PbNi2Br6 (P-31m)

This crystal was modelled from CdMn2Br6 (P-31m; itself a constructed crystal) by replacing Mn by Ni, then replacing Cd by Pb.

We optimised the atoms and lattice with plane-wave r2SCAN+rVV10 in our DFT code, keeping the symmetry. We then ran G0W0@HSE06 (VASP) on the result. For comparison we relaxed it with rVV10 (our DFT code).

Computing times, on virtual CPUs of a shared AMD EPYC server
Method | k-points | One run
r2SCAN+rVV10 (our DFT code) | 4×4×4 | 32 s on 2 CPUs
r2SCAN+rVV10 (VASP) | 4×4×4 | not given
rVV10 (our DFT code) | 4×4×4 | 37 s on 1 CPU
r2SCAN+rVV10+SOC (VASP) | 4×4×4 | not given
SCAN (VASP) | 4×4×4 | not given
DD-r2SCANH (VASP) | 3×3×2 | not given
HSE06 (our DFT code) | 3×3×3 | 52 s on 2 CPUs
G0W0@HSE06 (VASP) | 2×2×2 | not given
evGW@r2SCAN (VASP) | 2×2×2 | not given
G0W0+BSE (VASP) | 4×4×4 | not given
PBEsol+DMFT (w2dynamics) | 6×6×6 | not given
One run is the wall time to compute the 9-atom cell from scratch, at fixed geometry with those k-points, plus any analysis of its bands, orbitals and charges, which differs between methods. One run of DD-r2SCANH (VASP) leaves out the run for its permittivity. Semilocal runs correct the energies, forces and stresses of HSE06 (our DFT code) for a coarse k-mesh, and a single run's time leaves them out. The time of a method with +BSE in its name includes its semilocal bands and screening, but not the run whose gap it borrows. DMFT's k-points and times are for primitive cells, which can have fewer atoms, and one run covers its bands and all the iterations of its loop.

The G0W0@HSE06 gap is rough, as its basis and k-mesh aren't fully converged. Spin-orbit coupling is left out of the properties listed below, though the crystal holds Pb. The formation energy's elemental references include the Br2 molecule. Bulk PbNi2Br6 was computed with parallel spins. At its relaxed geometry under rVV10, the lower of two antiparallel starts ends within 15 meV per magnetic atom, so the true order is left open.

The crystal is trigonal (P-31m). Its primitive cell in POSCAR format:
PbNi2Br6
1.0
6.7237 0 0
-3.3618 5.8229 0
0 0 6.384
Ni Br Pb
2 6 1
Direct
0.3333 0.6667 0
0.6667 0.3333 0
0.3807 0 0.236
0.6193 0 0.764
0 0.3807 0.236
0 0.6193 0.764
0.6193 0.6193 0.236
0.3807 0.3807 0.764
0 0 0

Method | Band gap (eV) | Formation energy (eV/atom) | Spin moment per atom (μB) | Volume per atom (Å³)
r2SCAN+rVV10 | 1.40 | −0.949 | 0.44 | 27.77
G0W0@HSE06 | 4.56 | n/a | n/a | n/a
rVV10 | 0.63 | −0.779 | 0.44 | 28.22

In r2SCAN+rVV10 the valence edge is mainly Br p; the conduction edge is mainly Ni d. evGW@r2SCAN tends to overestimate gaps. The self-consistent evGW@r2SCAN in the program VASP gives a band gap of 4.65 eV. Local-orbital LDA in the program SIESTA disagrees on the volume per atom, giving 25.37 Å³. Dynamical mean-field theory (PBEsol+DMFT in w2dynamics; U = 8.9 eV and J = 0.93 eV on Ni d; a static U of 3 eV on Br p) describes the paramagnet at 600 K. Such results depend on U and J, and a gap is typically 0.6 eV off. The paramagnet is an insulator, whose states are 18% Ni d just below the gap and 8% just above. It has a gap of about 3.7 eV and unscreened d moments of up to 1.9 μB. Excitons were added by the Bethe-Salpeter equation (G0W0+BSE, in VASP), on r2SCAN bands moved rigidly to the gap of G0W0@HSE06. In tests, such excitons' binding energies lay 10 to 90% above those of published calculations. The ions are held still. In a polar crystal their screening weakens the real binding, at times severalfold if it is well under 1 eV. In a magnet the binding energy is rough, and excitons that flip a spin are left out. In G0W0+BSE, the lowest direct exciton's binding energy is 2.43 eV. The binding energy counts from the smallest direct gap, and that exciton is dark or weak.

At 0 K, rVV10 finds no imaginary vibration at the zone centre.